Relaxed surfaces of GdIn3 (Pm-3m)

Miller indices refer to the conventional cell with roughly a = 4.6 Å. A slab's termination, or an adsorbate's site, needn't be the most stable one. Unless it was free, the lattice is the bulk crystal's, which may come from another functional.

A (111) slab with H added as an adsorbate (8 Gd, 1 H and 24 In atoms, net moment 0.1 μB), relaxed in RPBE with the first 16 atoms held:
33
Lattice="6.6849 0 0 0 11.619 0 0 0 23.5815" pbc="T T F"
In 3.342 0.056 6.288
In 1.707 2.887 6.294
In 4.978 2.887 6.294
In 0 5.866 6.288
In 1.636 8.697 6.294
In 5.049 8.697 6.294
Gd 0 0.004 6.534
Gd 3.342 5.813 6.534
In 1.693 0.997 9.149
In 4.992 0.997 9.149
In 1.649 6.807 9.149
In 5.036 6.807 9.149
Gd 0 3.891 9.194
In 3.342 3.863 9.152
In 0 9.672 9.152
Gd 3.342 9.701 9.194
In 6.665 1.911 11.845
Gd 3.348 1.976 11.943
In 5 4.892 11.897
In 3.327 7.76 11.95
Gd 6.684 7.795 11.874
In 4.969 10.639 11.945
In 1.709 10.665 11.948
In 1.576 4.805 12.009
Gd 0.02 -0.001 14.541
Gd 3.274 5.764 14.615
In 5.183 2.953 14.671
In 1.653 2.811 14.784
In 6.56 5.888 14.754
In 1.711 8.733 14.779
In 4.957 8.749 14.822
In 3.37 11.561 14.883
H 2.247 4.269 15.902

A (111) slab with H added as an adsorbate (8 Gd, 1 H and 24 In atoms, net moment 0.1 μB), relaxed in RPBE with the first 16 atoms held:
33
Lattice="6.6849 0 0 0 11.619 0 0 0 23.5815" pbc="T T F"
In 3.342 0.056 6.288
In 1.707 2.887 6.294
In 4.978 2.887 6.294
In 0 5.866 6.288
In 1.636 8.697 6.294
In 5.049 8.697 6.294
Gd 0 0.004 6.534
Gd 3.342 5.813 6.534
In 1.693 0.997 9.149
In 4.992 0.997 9.149
In 1.649 6.807 9.149
In 5.036 6.807 9.149
Gd 0 3.891 9.194
In 3.342 3.863 9.152
In 0 9.672 9.152
Gd 3.342 9.701 9.194
Gd 3.341 1.945 11.891
In 1.716 4.861 11.888
Gd 6.674 7.76 11.885
In 5.009 10.681 11.881
In 0.002 2.002 11.972
In 5.054 4.841 11.972
In 3.341 7.793 11.972
In 1.699 10.64 11.965
Gd 3.353 5.819 14.62
Gd 6.62 11.6 14.557
In 5.031 2.894 14.822
In 0.042 5.679 14.764
In 1.618 8.718 14.815
In 4.891 8.806 14.78
In 1.622 2.866 14.856
In 3.259 11.602 14.856
H 5.055 6.796 15.65

A (111) slab with H added as an adsorbate (8 Gd, 1 H and 24 In atoms), relaxed in RPBE with the first 16 atoms held:
33
Lattice="6.6849 0 0 0 11.619 0 0 0 23.5815" pbc="T T F"
In 3.342 0.056 6.288
In 1.707 2.887 6.294
In 4.978 2.887 6.294
In 0 5.866 6.288
In 1.636 8.697 6.294
In 5.049 8.697 6.294
Gd 0 0.004 6.534
Gd 3.342 5.813 6.534
In 1.693 0.997 9.149
In 4.992 0.997 9.149
In 1.649 6.807 9.149
In 5.036 6.807 9.149
Gd 0 3.891 9.194
In 3.342 3.863 9.152
In 0 9.672 9.152
Gd 3.342 9.701 9.194
In 6.568 1.974 11.86
In 5 4.831 11.916
Gd 0.001 7.738 11.889
In 3.35 7.773 11.912
In 1.662 10.593 11.853
Gd 3.219 1.912 11.998
In 1.616 4.822 12.021
In 4.973 10.648 12.026
H 2.058 1.277 13.8
Gd 0.243 0.149 14.514
Gd 3.439 5.887 14.563
In 1.844 8.824 14.747
In 5.153 2.989 14.774
In 5.159 8.794 14.813
In 0.087 5.925 14.858
In 1.683 3.108 15.192
In 3.561 11.572 15.173

A (111) slab with N added as an adsorbate (8 Gd, 24 In and 1 N atoms, net moment 0.1 μB), relaxed in RPBE with the first 16 atoms held:
33
Lattice="6.6849 0 0 0 11.619 0 0 0 23.5815" pbc="T T F"
In 3.342 0.056 6.288
In 1.707 2.887 6.294
In 4.978 2.887 6.294
In 0 5.866 6.288
In 1.636 8.697 6.294
In 5.049 8.697 6.294
Gd 0 0.004 6.534
Gd 3.342 5.813 6.534
In 1.693 0.997 9.149
In 4.992 0.997 9.149
In 1.649 6.807 9.149
In 5.036 6.807 9.149
Gd 0 3.891 9.194
In 3.342 3.863 9.152
In 0 9.672 9.152
Gd 3.342 9.701 9.194
In 6.498 1.94 11.823
In 1.606 10.551 11.781
In 5.004 4.821 11.93
Gd 6.661 7.71 11.885
In 3.329 7.776 11.89
In 4.995 10.651 11.995
In 1.616 4.835 12.07
Gd 3.141 1.854 12.206
N 2.387 1.324 14.27
Gd 0.525 0.27 14.503
Gd 3.554 6.024 14.575
In 5.15 8.892 14.71
In 1.884 8.87 14.79
In 5.417 3.244 14.91
In 0.2 6.114 15.003
In 4.051 0.199 15.222
In 1.988 3.363 15.153

A (111) slab (8 Gd and 24 In atoms), relaxed in RPBE with the first 16 atoms held:
32
Lattice="6.6849 0 0 0 11.619 0 0 0 23.5815" pbc="T T F"
In 3.342 0.056 6.288
In 1.707 2.887 6.294
In 4.978 2.887 6.294
In 0 5.866 6.288
In 1.636 8.697 6.294
In 5.049 8.697 6.294
Gd 0 0.004 6.534
Gd 3.342 5.813 6.534
In 1.693 0.997 9.149
In 4.992 0.997 9.149
In 1.649 6.807 9.149
In 5.036 6.807 9.149
Gd 0 3.891 9.194
In 3.342 3.863 9.152
In 0 9.672 9.152
Gd 3.342 9.701 9.194
Gd 3.34 1.948 11.891
In 6.683 1.971 11.941
In 1.646 4.838 11.942
In 5.037 4.837 11.944
In 3.34 7.78 11.94
Gd 6.682 7.756 11.892
In 1.693 10.647 11.943
In 4.987 10.648 11.943
Gd 6.68 0.011 14.559
Gd 3.339 5.821 14.56
In 1.63 2.932 14.794
In 5.054 2.933 14.8
In 6.683 5.776 14.813
In 1.708 8.742 14.799
In 4.969 8.742 14.798
In 3.337 11.587 14.815
